ScAsO4 (Cmmm)

This crystal was modelled from ScSbO4 (Cmmm; itself a constructed crystal) by replacing Sb by As.

Method
We optimised the atoms and lattice with plane-wave r2SCAN in VASP, keeping the symmetry. We then ran G0W0@r2SCAN (VASP) on the result.

Computing times, on virtual CPUs of a shared Intel Xeon server
Method | k-points | One run
r2SCAN (VASP) | 5×5×8 | 72 s on 1 CPU
LAK (VASP) | 5×5×8 | 99 s on 1 CPU
HSEsol (VASP) | 3×3×5 | 5.4 min on 1 CPU
HSE06 (VASP) | 3×3×5 | 5.4 min on 1 CPU
G0W0@r2SCAN (VASP) | 3×3×5 | 4.2 min on 12 CPUs
QSGW (VASP) | 2×2×3 | 7.1 min on 8 CPUs
One run is the wall time to compute the 6-atom cell from scratch, at fixed geometry with those k-points, plus any analysis of its bands, orbitals and charges, which differs between methods.

The G0W0@r2SCAN gap is rough, as its basis and k-mesh aren't fully converged. A mobility here is the drift mobility that phonons alone allow, with no impurities, defects or alloy disorder; a Hall mobility can be 0.6 to 2 times that. It is from the Boltzmann equation at the r2SCAN geometry, with bands fitted to a separate HSE06 run and spin–orbit coupling added. The phonons and couplings are PBEsol's, as the program for them takes no meta-GGA. The phonons are adjusted to match the speeds of sound and zone-centre vibrations of r2SCAN (VASP), and PBEsol's permittivity is lowered by a rule tuned to measured ones. In tests with r2SCAN the mobility was 0.7 to 1.2 times the highest measured one for the purest crystals (Si, Ge, GaAs and InP). Across 33 crystals this ratio was typically 1.3, as it was with PBEsol, and between 0.8 and 5 in four cases out of five. A change of under about 10% can be numerical.

Structure
{"space_group": "Cmmm (No. 65)", "abc_angstrom": [6.388, 6.74, 2.956], "angles": [90, 90, 90], "sites": [["O", "4h", 0.2208, 0, 0.5], ["O", "4i", 0, 0.3207, 0], ["Sc", "2a", 0, 0, 0], ["As", "2c", 0, 0.5, 0.5]]}

Properties
Property | r2SCAN | G0W0@r2SCAN
Band gap (eV) | 1.44 | 3.04
Formation energy (eV/atom) | −2.362 | n/a
Volume per atom (Å³) | 10.61 | n/a
Electron mobility at 300 K (mean over directions), in cm²/(V s) | 213 | n/a

In r2SCAN the gap is direct; the valence edge is mainly O p; the conduction edge is mainly As s and Sc d. QSGW tends to overestimate gaps. The self-consistent QSGW in the program VASP gives a band gap of 4.07 eV. Local-orbital PBEsol in the program SIESTA disagrees on the band gap, giving 0.41 eV.

Stability
At 0 K, r2SCAN finds no imaginary vibration at the zone centre.